Crystal record: Pb2CPNIBr (Pm)

Pb2CPNIBr was modelled from Ba2CN2Br2 (C2/m; itself a constructed crystal) by replacing 50% of the N by P in an ordered pattern, then making a 2 + 2 superlattice of Br and I (100) planes (on the ordered crystal's own axes), then replacing Ba by Pb.

The geometry is from r2SCAN (VASP, 520 eV cutoff) under symmetry constraints. Single-point runs followed with the hybrid HSE06 (VASP). Values from PBEsol (VASP) follow a separate relaxation.

Computing times, on virtual CPUs of a shared Intel Xeon server
Method | k-points | One run
r2SCAN (VASP) | 5×3×2 | not given
r2SCAN (GPAW) | 5×3×2 | 14 min on 8 CPUs
PBEsol (VASP) | 5×3×2 | not given
GLLB-SC (GPAW) | 5×3×2 | 4.8 min on 2 CPUs
HLE17 (VASP) | 5×3×2 | not given
DD-r2SCANH (VASP) | 3×2×1 | not given
HSE06 (VASP) | 3×2×1 | not given
One run is the wall time to compute the 14-atom cell from scratch, at fixed geometry with those k-points, plus any analysis of its bands, orbitals and charges, which differs between methods. One run of DD-r2SCANH (VASP) leaves out the run for its permittivity.

The cell's proportions changed by 24% as it relaxed. Spin-orbit coupling is left out of the properties listed below, though the crystal holds I and Pb. The formation energy's elemental references include the Br2 molecule, diamond-cubic C, the I2 molecule and orthorhombic P.

Monoclinic, Pm (No. 6), with a = 8.714 Å, b = 4.382 Å, c = 10.819 Å, β = 94.3°
C 1a (0.981, 0, 0.0004), 1b (0.974, 1/2, 0.5064)
P 1b (0.049, 1/2, 0.3645), 1a (0.054, 0, 0.8581)
N 1a (0.928, 0, 0.0984), 1b (0.922, 1/2, 0.6044)
I 1b (0.341, 1/2, 0.1223), 1a (0.664, 0, 0.3711)
Br 1a (0.329, 0, 0.6242), 1b (0.668, 1/2, 0.8624)
Pb 1b (0.788, 1/2, 0.1907), 1a (0.781, 0, 0.7017), 1a (0.258, 0, 0.3565), 1b (0.263, 1/2, 0.8389)

At 0 K, the machine-learned potential MACE-MPA-0 finds no imaginary vibration in a supercell of 28 atoms.

Property | Method and value
Band gap (eV) | r2SCAN gives 2.04, HSE06 gives 2.42, PBEsol gives 1.63
Formation energy (eV/atom) | r2SCAN gives −0.362, PBEsol gives −0.242
Volume per atom (Å³) | r2SCAN gives 29.43, PBEsol gives 27.97
Harmonic-mean electron mass (m_e) | r2SCAN gives 0.700

In r2SCAN the gap is indirect.